Relaxed crystal structures

Li2BiIO5 (P4mm), relaxed in r2SCAN:
{"group": "P4mm", "cell": {"a": 5.587, "c": 4.635}, "sites": [["Li", "2c", 0.5, 0, 0], ["Bi", "1a", 0, 0, 0.342], ["I", "1b", 0.5, 0.5, 0.1432], ["O", "1b", 0.5, 0.5, 0.7551], ["O", "4d", 0.2412, 0.2412, 0.1096]]}

Li2BiIO5 (P3), relaxed in r2SCAN:
{"group": "P3", "cell": {"a": 5.207, "c": 16.478}, "sites": [["I", "1a", 0, 0, 0], ["Bi", "1b", "1/3", "2/3", 0.1638], ["O", "3d", 0.293, 0.0016, 0.2225], ["I", "1a", 0, 0, 0.2912], ["O", "3d", 0.2995, 0.2967, 0.3549], ["Bi", "1c", "2/3", "1/3", 0.4344], ["Li", "1a", 0, 0, 0.4703], ["Li", "1b", "1/3", "2/3", 0.4448], ["O", "3d", 0.3471, -0.0034, 0.4985], ["Li", "3d", 0.3709, 0.0074, 0.6073], ["O", "3d", 0.281, 0.3046, 0.6714], ["I", "1a", 0, 0, 0.7354], ["Li", "1b", "1/3", "2/3", 0.7436], ["O", "3d", 0.2989, -0.0029, 0.8029], ["Bi", "1c", "2/3", "1/3", 0.8734]]}

Li2BiIO5 (Pnnm), relaxed in r2SCAN:
{"group": "Pnnm", "cell": {"a": 5.59, "b": 11.56, "c": 7.791}, "sites": [["Li", "8h", 0.2477, 0.1045, 0.2449], ["Bi", "4g", 0.2504, 0.4072, 0], ["I", "4g", 0.3157, 0.8614, 0], ["O", "4e", 0, 0, 0.3255], ["O", "4f", 0, 0.5, 0.1741], ["O", "4g", 0.3578, 0.1267, 0], ["O", "8h", 0.2313, 0.2642, 0.3235]]}

Li2BiIO5 (P-1), relaxed in r2SCAN:
{"group": "P-1", "cell": {"a": 5.395, "b": 8.844, "c": 20.74, "alpha": 97.46, "beta": 98.79, "gamma": 90.35}, "sites": [["I", "1a", 0, 0, 0], ["I", "1e", 0.5, 0.5, 0], ["O", "2i", 0.3165, -0.0042, 0.0519], ["O", "2i", 0.8209, 0.5439, 0.0428], ["O", "2i", 0.4627, 0.325, 0.0485], ["O", "2i", 0.3788, 0.6336, 0.0641], ["O", "2i", 0.9317, 0.196, 0.0481], ["O", "2i", 0.8638, 0.8999, 0.0595], ["Li", "2i", 0.0414, 0.7123, 0.046], ["Li", "2i", 0.5271, 0.8232, 0.0393], ["Bi", "2i", 0.63, 0.1711, 0.1206], ["Bi", "2i", 0.131, 0.4203, 0.1155], ["Bi", "2i", 0.6852, 0.5059, 0.2471], ["Bi", "2i", 0.1831, 0.0886, 0.2816], ["O", "2i", 0.4113, 0.3165, 0.1862], ["O", "2i", 0.8852, 0.3489, 0.1806], ["I", "2i", 0.0798, 0.7346, 0.1975], ["I", "2i", 0.2551, 0.457, 0.3856], ["I", "2i", 0.7508, -0.0491, 0.3859], ["O", "2i", 0.9183, 0.4278, 0.3311], ["O", "2i", 0.4145, -0.0586, 0.3353], ["O", "2i", 0.3759, 0.2849, 0.3343], ["O", "2i", 0.3693, 0.5804, 0.3303], ["O", "2i", 0.8506, 0.0865, 0.3262], ["O", "2i", 0.8338, 0.7802, 0.3337], ["O", "2i", 0.574, 0.4703, 0.4364], ["O", "2i", 0.0685, -0.04, 0.4345], ["O", "2i", 0.1381, 0.6249, 0.4358], ["O", "2i", 0.1323, 0.3321, 0.4398], ["O", "2i", 0.6277, 0.8278, 0.4425], ["O", "2i", 0.6703, 0.1258, 0.4386], ["Li", "2i", 0.2257, 0.7893, 0.3784], ["Li", "2i", 0.7457, 0.6292, 0.3935], ["Li", "2i", 0.7504, 0.2865, 0.3831], ["Li", "1f", 0.5, 0, 0.5], ["Li", "1g", 0, 0.5, 0.5], ["Li", "2i", 0.513, 0.3172, 0.4981], ["Li", "2i", 0.0258, 0.1572, 0.4908]]}

Li2BiIO6 (R-3), relaxed in r2SCAN:
{"group": "R-3", "cell": {"a": 5.186, "c": 15.622}, "sites": [["Li", "6c", 0, 0, 0.1965], ["Bi", "3a", 0, 0, 0], ["I", "3b", 0, 0, 0.5], ["O", "18f", 0.0103, 0.3055, 0.5679]]}

Li2BiIO5 (P-1), relaxed in r2SCAN:
{"group": "P-1", "cell": {"a": 5.183, "b": 6.045, "c": 30.862, "alpha": 88.96, "beta": 89.56, "gamma": 90.82}, "sites": [["I", "2i", 0.2477, 0.1803, 0.0633], ["I", "2i", 0.7489, 0.5558, 0.188], ["I", "2i", 0.2868, 0.9065, 0.3143], ["I", "2i", 0.7539, 0.2485, 0.4847], ["Bi", "2i", 0.7469, 0.6817, 0.063], ["Bi", "2i", 0.2427, 0.0505, 0.1895], ["Bi", "2i", 0.3327, 0.165, 0.4131], ["Bi", "2i", 0.8157, 0.6116, 0.401], ["O", "2i", 0.3853, 0.14, 0.1195], ["O", "2i", 0.1115, 0.2192, 0.0073], ["O", "2i", 0.091, 0.4418, 0.0819], ["O", "2i", 0.4056, 0.9195, 0.0438], ["O", "2i", 0.5521, 0.3368, 0.0475], ["O", "2i", 0.9444, 0.0232, 0.0792], ["O", "2i", 0.886, 0.5147, 0.2427], ["O", "2i", 0.5975, 0.5864, 0.1329], ["O", "2i", 0.5868, 0.8134, 0.2074], ["O", "2i", 0.9086, 0.2976, 0.1677], ["O", "2i", 0.0466, 0.7173, 0.17], ["O", "2i", 0.4522, 0.3901, 0.2079], ["O", "2i", 0.4751, 0.8706, 0.3666], ["O", "2i", 0.1075, -0.0541, 0.2623], ["O", "2i", 0.1471, 0.1606, 0.3407], ["O", "2i", 0.4179, 0.6378, 0.295], ["O", "2i", 0.568, 0.0639, 0.2917], ["O", "2i", 0.9841, 0.7525, 0.3364], ["O", "2i", 0.6352, 0.3291, 0.3749], ["O", "2i", 1.1829, 0.4815, 0.403], ["Li", "2i", 0.2507, 0.8736, 0.9867], ["Li", "2i", 0.2374, 0.4963, 0.1383], ["Li", "2i", 0.7459, 0.2355, 0.1126], ["Li", "2i", 0.7634, 0.8024, 0.2697], ["Li", "2i", 0.2389, 0.6113, 0.2387], ["Li", "2i", 0.6063, 0.3553, 0.2698], ["Li", "2i", 0.2981, 0.4573, 0.3426], ["Li", "2i", 0.7814, 0.0877, 0.3425]]}

Li2BiIO5 (P-1), relaxed in r2SCAN:
{"group": "P-1", "cell": {"a": 5.145, "b": 5.93, "c": 31.75, "alpha": 87.84, "beta": 91.19, "gamma": 89.5}, "sites": [["I", "2i", 0.2728, 0.1608, 0.0643], ["I", "2i", 0.7835, 0.5155, 0.1835], ["I", "2i", 0.2645, 0.8884, 0.3115], ["I", "2i", 0.7523, 0.2495, 0.4767], ["Bi", "2i", 0.7694, 0.6679, 0.0629], ["Bi", "2i", 0.7709, 0.3518, 0.3048], ["Bi", "2i", 0.3356, 0.2024, 0.4054], ["Bi", "2i", 0.8286, 0.6559, 0.4], ["O", "2i", 0.4229, 0.1026, 0.118], ["O", "2i", 0.1152, 0.2076, 0.011], ["O", "2i", 0.1149, 0.419, 0.0843], ["O", "2i", 0.4191, 0.8948, 0.0435], ["O", "2i", 0.5727, 0.3177, 0.0482], ["O", "2i", 0.978, -0.0057, 0.084], ["O", "2i", 0.9509, 0.4642, 0.2365], ["O", "2i", 0.6323, 0.5586, 0.1279], ["O", "2i", 0.6166, 0.7749, 0.2016], ["O", "2i", 0.9306, 0.2402, 0.1655], ["O", "2i", 0.0758, 0.6744, 0.1673], ["O", "2i", 0.4878, 0.3492, 0.1983], ["O", "2i", 0.478, 0.8721, 0.359], ["O", "2i", 0.0603, 0.9513, 0.2634], ["O", "2i", 0.1131, 0.147, 0.3378], ["O", "2i", 0.43, 0.6465, 0.2861], ["O", "2i", 0.5062, 0.0845, 0.2828], ["O", "2i", 0.9929, 0.7023, 0.3334], ["O", "2i", 0.6584, 0.3643, 0.3725], ["O", "2i", 0.2002, 0.5263, 0.4108], ["Li", "2i", 0.2452, 0.8765, 0.9893], ["Li", "2i", 0.2785, 0.4283, 0.1422], ["Li", "2i", 0.77, 0.2398, 0.1071], ["Li", "2i", 0.7205, 0.84, 0.2582], ["Li", "2i", 0.2747, 0.6554, 0.224], ["Li", "2i", 0.2221, 0.2126, 0.2343], ["Li", "2i", 0.6142, 0.0613, 0.1744], ["Li", "2i", 0.1143, -0.0368, 0.1435]]}

Li2BiIO5 (P1), relaxed in r2SCAN:
{"group": "P1", "cell": {"a": 5.158, "b": 6.191, "c": 29.995, "alpha": 84.52, "beta": 90.17, "gamma": 92.85}, "sites": [["I", "1a", 0.265, 0.165, 0.061], ["I", "1a", 0.6942, 0.7726, 0.9494], ["I", "1a", 0.8148, 0.5549, 0.1786], ["I", "1a", 0.1505, 0.4059, 0.8296], ["I", "1a", 0.2924, 0.8454, 0.315], ["I", "1a", 0.646, 0.1178, 0.6918], ["I", "1a", 0.6913, 0.2708, 0.4944], ["I", "1a", 0.1776, 0.7628, 0.5144], ["Bi", "1a", 0.2683, 0.0594, 0.1888], ["Bi", "1a", 0.6635, 0.9174, 0.8241], ["Bi", "1a", 0.8559, 0.2717, 0.3084], ["Bi", "1a", 0.0803, 0.6928, 0.7011], ["Bi", "1a", 0.3658, 0.1233, 0.4144], ["Bi", "1a", 0.5755, 0.8399, 0.5946], ["Bi", "1a", 0.8585, 0.5736, 0.4054], ["Bi", "1a", 0.0782, 0.3959, 0.6028], ["O", "1a", 0.4251, 0.1502, 0.1197], ["O", "1a", 0.5358, 0.7911, 0.8916], ["O", "1a", 0.1244, 0.1872, 0.0035], ["O", "1a", 0.842, 0.7385, 1.0078], ["O", "1a", 0.1539, 0.441, 0.0704], ["O", "1a", 0.8071, 0.4952, 0.9397], ["O", "1a", 0.386, 0.8898, 0.056], ["O", "1a", 0.5755, 0.0359, 0.9617], ["O", "1a", 0.5773, 0.2987, 0.0394], ["O", "1a", 0.3814, 0.633, 0.9722], ["O", "1a", 0.9532, 0.0338, 0.0836], ["O", "1a", -0.0001, 0.9044, 0.9269], ["O", "1a", 0.9401, 0.514, 0.2366], ["O", "1a", 0.0057, 0.4357, 0.7723], ["O", "1a", 0.6945, 0.5952, 0.1191], ["O", "1a", 0.28, 0.3671, 0.8876], ["O", "1a", 0.6604, 0.8105, 0.1925], ["O", "1a", 0.3159, 0.1603, 0.8106], ["O", "1a", 0.9723, 0.3009, 0.1621], ["O", "1a", -0.0172, 0.6523, 0.8457], ["O", "1a", 0.1291, 0.7139, 0.1618], ["O", "1a", 0.8474, 0.2351, 0.8511], ["O", "1a", 0.5034, 0.3901, 0.1948], ["O", "1a", 0.451, 0.5787, 0.8114], ["O", "1a", 0.4833, 0.8002, 0.3663], ["O", "1a", 0.4601, 0.1595, 0.6396], ["O", "1a", 0.0802, 0.9613, 0.2673], ["O", "1a", 0.8533, 0.002, 0.7395], ["O", "1a", 0.1413, 0.0722, 0.3473], ["O", "1a", 0.7929, 0.8842, 0.6604], ["O", "1a", 0.4325, 0.6347, 0.2845], ["O", "1a", 0.5112, 0.3371, 0.72], ["O", "1a", 0.5544, 0.0434, 0.2876], ["O", "1a", 0.3765, 0.9276, 0.7188], ["O", "1a", 1.003, 0.6558, 0.3335], ["O", "1a", -0.0575, 0.3018, 0.6727], ["O", "1a", 0.681, 0.2994, 0.3754], ["O", "1a", 0.253, 0.6695, 0.6327], ["O", "1a", 0.1977, 0.4147, 0.4134], ["O", "1a", 0.7271, 0.5404, 0.5955], ["Li", "1a", 0.2169, 0.9147, 0.9803], ["Li", "1a", 0.7594, 0.0462, 0.0213], ["Li", "1a", 0.3193, 0.4824, 0.1318], ["Li", "1a", 0.6446, 0.4753, 0.8753], ["Li", "1a", 0.794, 0.3097, 0.0982], ["Li", "1a", 0.1758, 0.669, 0.9041], ["Li", "1a", 0.7619, 0.7864, 0.2614], ["Li", "1a", 0.1792, 0.1767, 0.7462], ["Li", "1a", 0.3084, 0.5742, 0.228], ["Li", "1a", 0.635, 0.3963, 0.7768], ["Li", "1a", 0.6343, 0.8989, 0.112], ["Li", "1a", 0.0206, 0.7272, 0.0725], ["Li", "1a", 0.5003, 0.611, 0.0372], ["Li", "1a", 0.0259, 0.4827, 0.9963], ["Li", "1a", 0.4823, 0.3243, 0.9668], ["Li", "1a", -0.031, 0.2099, 0.9164]]}

Li2BiIO5 (P1), relaxed in r2SCAN:
{"group": "P1", "cell": {"a": 5.164, "b": 6.04, "c": 30.899, "alpha": 87.58, "beta": 90.42, "gamma": 90.64}, "sites": [["I", "1a", 0.2477, 0.1803, 0.0633], ["I", "1a", 0.7521, 0.5451, 0.1844], ["I", "1a", 0.2963, 0.914, 0.3067], ["I", "1a", 0.7624, 0.2524, 0.4789], ["Bi", "1a", 0.7432, 0.688, 0.0613], ["Bi", "1a", 0.3427, 0.1655, 0.4045], ["Bi", "1a", 0.8178, 0.608, 0.3961], ["O", "1a", 0.3877, 0.1284, 0.1189], ["O", "1a", 0.0971, 0.2209, 0.0082], ["O", "1a", 0.0853, 0.4333, 0.0825], ["O", "1a", 0.4, 0.9208, 0.0423], ["O", "1a", 0.5483, 0.3389, 0.0463], ["O", "1a", 0.9488, 0.0138, 0.0831], ["O", "1a", 0.902, 0.4982, 0.2394], ["O", "1a", 0.6021, 0.5695, 0.1279], ["O", "1a", 0.5995, 0.801, 0.2017], ["O", "1a", 0.8956, 0.2656, 0.1688], ["O", "1a", 0.0509, 0.6908, 0.1658], ["O", "1a", 0.4531, 0.3809, 0.203], ["O", "1a", 0.4875, 0.8747, 0.3594], ["O", "1a", 0.1156, 0.9626, 0.2551], ["O", "1a", 0.1554, 0.1665, 0.333], ["O", "1a", 0.423, 0.646, 0.288], ["O", "1a", 0.5795, 0.0721, 0.2847], ["O", "1a", 0.9965, 0.7559, 0.3291], ["O", "1a", 0.6556, 0.3241, 0.3694], ["O", "1a", 0.1916, 0.4844, 0.3953], ["Li", "1a", 0.2322, 0.9003, 0.985], ["Li", "1a", 0.2478, 0.4489, 0.1415], ["Li", "1a", 0.7419, 0.2579, 0.1076], ["Li", "1a", 0.7783, 0.8045, 0.2642], ["Li", "1a", 0.253, 0.6881, 0.2243], ["Li", "1a", 0.5938, 0.3773, 0.2681], ["Li", "1a", 0.2349, 0.4769, 0.3323], ["Li", "1a", 0.7908, 0.0838, 0.3362], ["Li", "1a", 0.1089, 0.2433, 0.2254], ["Li", "1a", 0.5769, 0.0931, 0.182], ["Li", "1a", 0.0781, -0.0186, 0.144], ["I", "1a", 0.7297, 0.8578, 0.9327], ["I", "1a", 0.221, 0.4775, 0.8118], ["I", "1a", 0.7063, 0.1644, 0.6792], ["I", "1a", 0.257, 0.7527, 0.5085], ["Bi", "1a", 0.2236, 0.3523, 0.9351], ["Bi", "1a", 0.7304, 0.9876, 0.8076], ["Bi", "1a", 0.1782, 0.7188, 0.6862], ["Bi", "1a", 0.643, 0.8555, 0.5839], ["Bi", "1a", 0.151, 0.4033, 0.5906], ["O", "1a", 0.5884, 0.9062, 0.8758], ["O", "1a", 0.8673, 0.8098, 0.9885], ["O", "1a", 0.8833, 0.5986, 0.9141], ["O", "1a", 0.5742, 0.1183, 0.9521], ["O", "1a", 0.4223, 0.7037, 0.9471], ["O", "1a", 0.0312, 1.0184, 0.9166], ["O", "1a", 0.0757, 0.5179, 0.7569], ["O", "1a", 0.3715, 0.4337, 0.8676], ["O", "1a", 0.3848, 0.2219, 0.7917], ["O", "1a", 0.0604, 0.7333, 0.831], ["O", "1a", 0.9267, 0.3109, 0.8299], ["O", "1a", 0.5219, 0.6408, 0.7966], ["O", "1a", 0.5193, 0.1907, 0.6282], ["O", "1a", 0.9006, 0.0819, 0.7287], ["O", "1a", 0.8538, 0.9077, 0.6518], ["O", "1a", 0.5575, 0.4069, 0.7039], ["O", "1a", 0.4373, 0.9849, 0.7048], ["O", "1a", 0.0007, 0.3371, 0.6597], ["O", "1a", 0.3181, 0.6937, 0.6189], ["O", "1a", 0.7918, 0.5447, 0.5828], ["Li", "1a", 0.7328, 0.1396, 0.0094], ["Li", "1a", 0.7275, 0.5362, 0.8584], ["Li", "1a", 0.2295, 0.8066, 0.8851], ["Li", "1a", 0.2374, 0.2284, 0.7308], ["Li", "1a", 0.7096, 0.4568, 0.759]]}

LiBiO2 (P4/nmm), relaxed in r2SCAN:
{"group": "P4/nmm", "origin": 2, "cell": {"a": 4.137, "c": 7.85}, "sites": [["Li", "2a", 0.75, 0.25, 0], ["Bi", "2c", 0.25, 0.25, 0.3582], ["O", "2b", 0.75, 0.25, 0.5], ["O", "2c", 0.25, 0.25, 0.0835]]}

Li2BiIO5 (Pnnm), relaxed in r2SCAN+rVV10:
{"group": "Pnnm", "cell": {"a": 5.549, "b": 11.423, "c": 7.686}, "sites": [["Li", "8h", 0.2474, 0.1066, 0.2444], ["Bi", "4g", 0.2501, 0.4049, 0], ["I", "4g", 0.3075, 0.8655, 0], ["O", "4e", 0, 0, 0.323], ["O", "4f", 0, 0.5, 0.1772], ["O", "4g", 0.3624, 0.1305, 0], ["O", "8h", 0.25, 0.2672, 0.3222]]}

Li2BiIO5 (P212121), relaxed in r2SCAN:
{"group": "P2_12_12_1", "cell": {"a": 5.253, "b": 7.63, "c": 12.229}, "sites": [["Li", "4a", 0.207, 0.0983, 0.1936], ["Li", "4a", 0.2257, 0.6673, 0.1761], ["Bi", "4a", 0.1663, 0.1276, 0.9137], ["I", "4a", 0.174, 0.6142, 0.8994], ["O", "4a", 0.0676, 0.4029, 0.5376], ["O", "4a", 0.0811, 0.1222, 0.7127], ["O", "4a", 0.1349, 0.2102, 0.3391], ["O", "4a", 0.157, 0.5669, 0.3305], ["O", "4a", 0.1477, 0.7956, 0.5696]]}
